Relaxed crystal structures

RbDy2CuSe4 (Cmcm), relaxed in PBE:
{"group": "Cmcm", "cell": {"a": 4.139, "b": 14.328, "c": 14.429}, "sites": [["Rb", "4c", 0, 0.1109, 0.25], ["Dy", "8f", 0, 0.3661, 0.064], ["Cu", "4c", 0, 0.8372, 0.25], ["Se", "4a", 0, 0, 0], ["Se", "4c", 0, 0.4298, 0.25], ["Se", "8f", 0, 0.2614, 0.609]]}

RbPt2Se3 (R-3m), relaxed in PBE:
{"group": "R-3m", "cell": {"a": 7.636, "c": 23.263}, "sites": [["Rb", "6c", 0, 0, 0.1639], ["Pt", "3a", 0, 0, 0], ["Pt", "9e", 0.5, 0, 0], ["Se", "18h", 0.1724, 0.8276, 0.9498]]}

RbPt2Se3 (R-3m), relaxed in PBE:
{"group": "R-3m", "cell": {"a": 7.548, "c": 20.68}, "sites": [["Rb", "6c", 0, 0, 0.1996], ["Pt", "3a", 0, 0, 0], ["Pt", "9e", 0.5, 0, 0], ["Se", "18h", 0.1711, 0.8289, 0.0591]]}

RbIrSe2 (R-3m), relaxed in PBE:
{"group": "R-3m", "cell": {"a": 3.943, "c": 21.966}, "sites": [["Rb", "3a", 0, 0, 0], ["Ir", "3b", 0, 0, 0.5], ["Se", "6c", 0, 0, 0.2194]]}

RbTlSe2 (I4/mcm), relaxed in PBE:
{"group": "I4/mcm", "cell": {"a": 8.531, "c": 7.324}, "sites": [["Rb", "4a", 0, 0, 0.25], ["Tl", "4b", 0, 0.5, 0.25], ["Se", "8h", 0.1678, 0.6678, 0]]}

Rb2AuTaSe4 (Fddd), relaxed in PBE:
{"group": "Fddd", "origin": 2, "cell": {"a": 5.978, "b": 14.449, "c": 25.155}, "sites": [["Rb", "16g", 0.125, 0.125, 0.4454], ["Ta", "8a", 0.125, 0.125, 0.125], ["Au", "8b", 0.125, 0.125, 0.625], ["Se", "32h", 0.9021, 0.2259, 0.1822]]}

RbAu2TaSe4 (Ama2), relaxed in PBE:
{"group": "Ama2", "cell": {"a": 8.408, "b": 19.854, "c": 6.05}, "sites": [["Rb", "4b", 0.75, 0.183, 0.25], ["Ta", "4b", 0.25, 0.1088, 0.0339], ["Au", "4b", 0.25, 0.1193, 0.5355], ["Au", "4a", 0, 0, 0.0198], ["Se", "4b", 0.25, 0.0078, 0.2815], ["Se", "4b", 0.25, 0.2138, 0.2427], ["Se", "8c", 0.0061, 0.1147, 0.8063]]}

RbAu3Se2 (P-3m1), relaxed in PBE:
{"group": "P-3m1", "cell": {"a": 6.308, "c": 5.599}, "sites": [["Rb", "1a", 0, 0, 0], ["Au", "3f", 0.5, 0, 0.5], ["Se", "2d", "1/3", "2/3", 0.2013]]}

Rb2HgSe2 (Ibam), relaxed in PBE:
{"group": "Ibam", "cell": {"a": 7.349, "b": 14.005, "c": 7.233}, "sites": [["Rb", "8j", 0.176, 0.3572, 0], ["Hg", "4a", 0, 0, 0.25], ["Se", "8j", 0.1961, 0.1065, 0]]}

RbTlSe2 (I-42d), relaxed in PBE:
{"group": "I-42d", "cell": {"a": 7.945, "c": 9.563}, "sites": [["Tl", "4a", 0, 0, 0], ["Rb", "4b", 0, 0, 0.5], ["Se", "8d", 0.1741, 0.25, 0.125]]}
